Relaxed structures from a DFT study of S on Ru's site at the top of the slip by 1/3[1-100] on (0001) in Ru (P63/mmc)

They can include metastable forms and reference structures, such as a clean host or a free molecule. Learned potentials proposed many of the starting structures, and made any amorphous part.

A guest at one site (Ru119S), relaxed in r2SCAN with the slip held:
120
Lattice="8.1128 -4.6839 0 0 9.3679 0 0 0.8743 21.4274" pbc="T T T"
Ru 5.413 -1.569 0.994
Ru 1.351 0.791 0.967
Ru 4.057 0.791 0.968
Ru 6.762 0.777 0.988
Ru 0.006 3.119 1.002
Ru 2.704 3.111 0.988
Ru 5.402 3.119 1.002
Ru 8.108 3.115 0.994
Ru 1.355 5.472 0.989
Ru 4.054 5.472 0.989
Ru 6.759 5.46 0.989
Ru 2.704 7.813 0.994
Ru 8.07 -3.087 3.139
Ru 4.065 -0.784 3.134
Ru 6.755 -0.756 3.142
Ru 5.452 1.597 3.139
Ru 8.11 1.563 3.147
Ru 6.767 3.928 3.142
Ru 1.329 3.955 3.127
Ru 4.08 3.956 3.127
Ru 5.412 6.248 3.147
Ru 2.704 6.267 3.141
Ru 1.344 8.584 3.134
S 2.703 1.316 3.546
Ru 2.705 3.122 5.237
Ru 5.413 -1.561 5.274
Ru 8.111 -1.547 5.26
Ru 1.31 0.757 5.313
Ru 4.098 0.757 5.312
Ru 6.758 0.781 5.278
Ru 5.411 3.137 5.26
Ru 8.11 3.123 5.273
Ru 1.359 5.474 5.265
Ru 4.05 5.474 5.265
Ru 6.764 5.465 5.278
Ru 2.704 7.805 5.271
Ru 8.097 -3.104 7.396
Ru 4.061 -0.797 7.396
Ru 6.758 -0.786 7.368
Ru 2.704 1.582 7.378
Ru 5.424 1.58 7.395
Ru 1.362 3.904 7.354
Ru 4.047 3.905 7.354
Ru 6.764 3.897 7.366
Ru 0.001 6.237 7.376
Ru 2.705 6.245 7.372
Ru 5.407 6.237 7.376
Ru 1.348 8.571 7.397
Ru 6.751 -3.029 9.682
Ru 2.706 -0.691 9.687
Ru 5.413 -0.68 9.679
Ru 1.356 1.647 9.676
Ru 4.053 1.647 9.677
Ru 6.77 1.654 9.681
Ru 0.006 3.993 9.671
Ru 2.703 3.998 9.668
Ru 5.406 3.993 9.671
Ru 8.105 4.004 9.679
Ru 1.352 6.345 9.674
Ru 4.057 6.345 9.674
Ru 5.408 -2.247 11.782
Ru 1.352 0.093 11.783
Ru 4.056 0.093 11.783
Ru 6.767 0.093 11.78
Ru 0.001 2.435 11.778
Ru 2.704 2.436 11.779
Ru 5.407 2.435 11.778
Ru 1.353 4.777 11.774
Ru 4.055 4.777 11.773
Ru 6.754 4.777 11.781
Ru 0 7.121 11.781
Ru 2.704 7.12 11.783
Ru 6.762 -3.028 13.895
Ru 2.704 -0.687 13.901
Ru 5.409 -0.687 13.897
Ru 1.353 1.656 13.894
Ru 4.055 1.656 13.894
Ru 6.76 1.656 13.895
Ru 0.002 3.996 13.897
Ru 2.704 3.998 13.892
Ru 5.406 3.996 13.897
Ru 1.351 6.338 13.896
Ru 4.057 6.338 13.896
Ru -0.001 8.681 13.897
Ru 5.409 -2.249 16.042
Ru 1.352 0.093 16.036
Ru 4.057 0.093 16.036
Ru 6.763 0.092 16.04
Ru 0.001 2.436 16.037
Ru 5.408 2.436 16.037
Ru 1.352 4.778 16.034
Ru 4.056 4.778 16.034
Ru 6.758 4.776 16.04
Ru -0.001 7.119 16.042
Ru 2.704 7.121 16.041
Ru 2.704 2.436 16.051
Ru 6.761 -3.029 18.168
Ru 2.704 -0.684 18.176
Ru 5.409 -0.687 18.17
Ru 1.352 1.655 18.168
Ru 4.056 1.655 18.168
Ru 6.76 1.655 18.168
Ru 0.004 3.996 18.179
Ru 2.704 3.997 18.168
Ru 5.405 3.996 18.179
Ru 8.112 3.996 18.17
Ru 1.352 6.339 18.17
Ru 4.056 6.339 18.17
Ru 5.41 -2.249 20.289
Ru 1.353 0.094 20.291
Ru 4.056 0.094 20.291
Ru 6.764 0.093 20.295
Ru 0.001 2.434 20.293
Ru 2.704 2.438 20.311
Ru 5.407 2.434 20.293
Ru 8.111 2.435 20.289
Ru 1.355 4.776 20.293
Ru 4.053 4.776 20.294
Ru 6.757 4.777 20.295
Ru 2.704 7.123 20.292

A guest at one site (Ru119S), relaxed in r2SCAN with the slip held:
120
Lattice="8.1128 -4.6839 0 0 9.3679 0 0 0.8743 21.4274" pbc="T T T"
Ru 5.416 -1.593 0.991
Ru 8.103 -1.56 0.987
Ru 4.106 0.733 0.987
Ru 6.756 0.775 0.992
Ru 2.714 3.124 0.987
Ru 5.401 3.091 0.991
Ru 8.094 3.064 0.985
Ru 1.352 5.435 0.99
Ru 6.711 5.417 0.987
Ru 4.061 5.459 0.992
Ru 2.723 7.748 0.985
S 1.352 1.093 1.299
Ru 4.055 -0.789 3.137
Ru 6.755 -0.779 3.148
Ru 1.352 3.906 3.149
Ru 4.062 3.905 3.148
Ru 6.762 3.895 3.137
Ru 0.005 6.241 3.144
Ru 2.699 6.241 3.144
Ru 1.352 8.58 3.132
Ru 8.078 -3.111 3.167
Ru 2.739 1.573 3.167
Ru 5.407 1.561 3.15
Ru 5.41 6.245 3.15
Ru 5.406 -1.562 5.262
Ru 1.352 0.78 5.26
Ru 4.061 0.772 5.274
Ru 6.76 0.782 5.265
Ru 0 3.129 5.271
Ru 2.704 3.129 5.271
Ru 5.411 3.122 5.262
Ru 8.111 3.126 5.255
Ru 1.352 5.466 5.26
Ru 4.057 5.466 5.265
Ru 6.756 5.456 5.274
Ru 2.706 7.81 5.255
Ru 8.109 -3.118 7.368
Ru 4.05 -0.782 7.368
Ru 6.756 -0.781 7.366
Ru 2.708 1.566 7.368
Ru 5.408 1.557 7.365
Ru 1.352 3.909 7.366
Ru 4.061 3.903 7.366
Ru 6.767 3.902 7.368
Ru 0.001 6.246 7.359
Ru 2.704 6.246 7.359
Ru 5.409 6.241 7.365
Ru 1.352 8.583 7.366
Ru 6.759 -3.03 9.667
Ru 2.701 -0.685 9.668
Ru 5.41 -0.687 9.667
Ru 8.11 -0.69 9.664
Ru 1.352 1.647 9.672
Ru 4.058 1.654 9.667
Ru 6.761 1.659 9.669
Ru 2.708 3.994 9.664
Ru 5.407 3.997 9.667
Ru 1.352 6.342 9.664
Ru 4.056 6.343 9.669
Ru 0.003 8.683 9.668
Ru 5.409 -2.248 11.77
Ru 1.352 0.093 11.773
Ru 4.056 0.094 11.771
Ru 6.763 0.094 11.769
Ru 0.001 2.436 11.767
Ru 2.703 2.436 11.767
Ru 5.408 2.436 11.77
Ru 1.352 4.778 11.768
Ru 4.054 4.778 11.769
Ru 6.761 4.778 11.771
Ru 0 7.12 11.769
Ru 2.704 7.12 11.769
Ru 6.762 -3.03 13.885
Ru 2.705 -0.687 13.884
Ru 5.407 -0.685 13.885
Ru 1.352 1.656 13.901
Ru 4.055 1.654 13.885
Ru 6.76 1.656 13.888
Ru 0.002 3.997 13.882
Ru 2.703 3.997 13.882
Ru 5.41 3.999 13.885
Ru 8.112 3.997 13.884
Ru 1.352 6.338 13.886
Ru 4.057 6.34 13.888
Ru 5.408 -2.248 16.028
Ru 1.352 0.091 16.029
Ru 4.054 0.095 16.04
Ru 6.759 0.094 16.029
Ru 0 2.436 16.029
Ru 2.704 2.436 16.029
Ru 5.409 2.436 16.028
Ru 1.352 4.778 16.036
Ru 4.058 4.778 16.029
Ru 6.763 4.779 16.04
Ru 0 7.119 16.03
Ru 2.704 7.119 16.03
Ru 6.761 -3.03 18.16
Ru 2.704 -0.685 18.164
Ru 5.406 -0.687 18.164
Ru 1.352 1.652 18.176
Ru 4.056 1.654 18.16
Ru 6.759 1.656 18.161
Ru 0.001 3.997 18.156
Ru 2.703 3.997 18.156
Ru 5.411 3.997 18.164
Ru 1.352 6.337 18.162
Ru 4.058 6.34 18.161
Ru 0.001 8.683 18.164
Ru 8.11 -2.256 20.257
Ru 5.407 -2.244 20.278
Ru 1.352 0.103 20.274
Ru 4.047 0.096 20.291
Ru 6.756 0.1 20.28
Ru 2.707 2.428 20.257
Ru 5.41 2.44 20.278
Ru 1.352 4.768 20.279
Ru 4.061 4.784 20.28
Ru 6.77 4.78 20.291
Ru 0.003 7.114 20.277
Ru 2.701 7.114 20.277

A guest at one site (Ru119S), relaxed in r2SCAN with the slip held:
120
Lattice="8.1128 -4.6839 0 0 9.3679 0 0 0.8743 21.4274" pbc="T T T"
Ru 5.405 -1.56 0.998
Ru 1.352 0.779 1.001
Ru 4.063 0.771 1.01
Ru 6.761 0.781 0.998
Ru 0.003 3.131 1.004
Ru 2.701 3.132 1.006
Ru 5.412 3.124 0.998
Ru 8.107 3.123 0.998
Ru 1.352 5.462 0.999
Ru 4.057 5.465 0.998
Ru 6.755 5.455 1.008
Ru 2.71 7.807 0.998
Ru 8.112 -3.121 3.143
Ru 4.054 -0.783 3.146
Ru 6.759 -0.779 3.14
Ru 2.706 1.562 3.143
Ru 5.409 1.561 3.141
Ru 1.352 3.904 3.146
Ru 4.058 3.905 3.141
Ru 6.763 3.901 3.146
Ru 0 6.245 3.139
Ru 2.704 6.246 3.139
Ru 5.408 6.245 3.141
Ru 1.352 8.585 3.144
Ru 5.408 -1.561 5.258
Ru 8.111 -1.56 5.256
Ru 1.352 0.784 5.258
Ru 4.055 0.779 5.26
Ru 6.761 0.782 5.257
Ru 2.706 3.124 5.256
Ru 5.409 3.123 5.259
Ru 1.352 5.464 5.261
Ru 4.056 5.466 5.257
Ru 6.762 5.463 5.26
Ru 0.002 7.805 5.26
Ru 2.702 7.805 5.26
Ru 8.109 -3.119 7.36
Ru 4.057 -0.783 7.363
Ru 6.76 -0.78 7.36
Ru 2.709 1.564 7.36
Ru 5.404 1.56 7.361
Ru 1.353 3.9 7.358
Ru 4.056 3.905 7.361
Ru 6.762 3.901 7.363
Ru 0.004 6.242 7.363
Ru 2.7 6.243 7.363
Ru 5.414 6.244 7.36
Ru 1.352 8.595 7.364
Ru 6.758 -3.031 9.659
Ru 2.703 -0.686 9.656
Ru 5.408 -0.683 9.664
Ru 1.353 1.649 9.671
Ru 4.059 1.654 9.659
Ru 6.76 1.657 9.667
Ru -0.001 3.995 9.654
Ru 2.705 3.995 9.655
Ru 5.41 4.001 9.664
Ru 1.352 6.338 9.666
Ru 4.058 6.341 9.666
Ru 0.002 8.682 9.657
Ru 5.41 -2.248 11.762
Ru 1.352 0.092 11.766
Ru 4.054 0.096 11.772
Ru 6.761 0.093 11.762
Ru 0.002 2.434 11.762
Ru 2.702 2.434 11.762
Ru 5.408 2.436 11.762
Ru 1.352 4.778 11.768
Ru 4.056 4.777 11.762
Ru 6.763 4.78 11.772
Ru 0 7.12 11.764
Ru 2.704 7.12 11.764
Ru 6.761 -3.027 13.879
Ru 2.705 -0.685 13.882
Ru 5.406 -0.686 13.883
Ru 1.352 1.653 13.9
Ru 4.056 1.657 13.879
Ru 6.76 1.653 13.879
Ru 0.001 3.997 13.876
Ru 2.703 3.997 13.876
Ru 5.411 3.998 13.883
Ru 1.352 6.336 13.884
Ru 4.058 6.337 13.879
Ru -0.001 8.683 13.882
Ru 5.406 -2.245 16.019
Ru 1.352 0.102 16.001
Ru 4.048 0.099 16.031
Ru 6.756 0.097 16.023
Ru 0.001 2.429 15.992
Ru 2.704 2.43 15.99
Ru 5.411 2.438 16.019
Ru 1.352 4.769 16.027
Ru 4.061 4.781 16.023
Ru 6.768 4.783 16.031
Ru 0.002 7.114 16.019
Ru 2.703 7.114 16.019
Ru 8.105 -0.668 18.149
Ru 2.711 4.016 18.15
Ru 8.088 3.964 18.15
Ru 6.726 -3.047 18.151
Ru 2.726 -0.718 18.15
Ru 5.412 -0.697 18.158
Ru 4.089 1.637 18.152
Ru 6.763 1.652 18.162
Ru 5.403 3.987 18.158
Ru 1.351 6.336 18.159
Ru 4.054 6.337 18.162
S 1.364 1.743 18.599
Ru 5.409 -2.246 20.294
Ru 8.073 -2.229 20.318
Ru 1.351 0.067 20.294
Ru 4.061 0.087 20.283
Ru 6.756 0.091 20.293
Ru 5.408 2.438 20.294
Ru 2.747 2.457 20.322
Ru 1.351 4.784 20.285
Ru 4.06 4.776 20.293
Ru 6.755 4.771 20.283
Ru 0.006 7.116 20.293
Ru 2.698 7.115 20.293
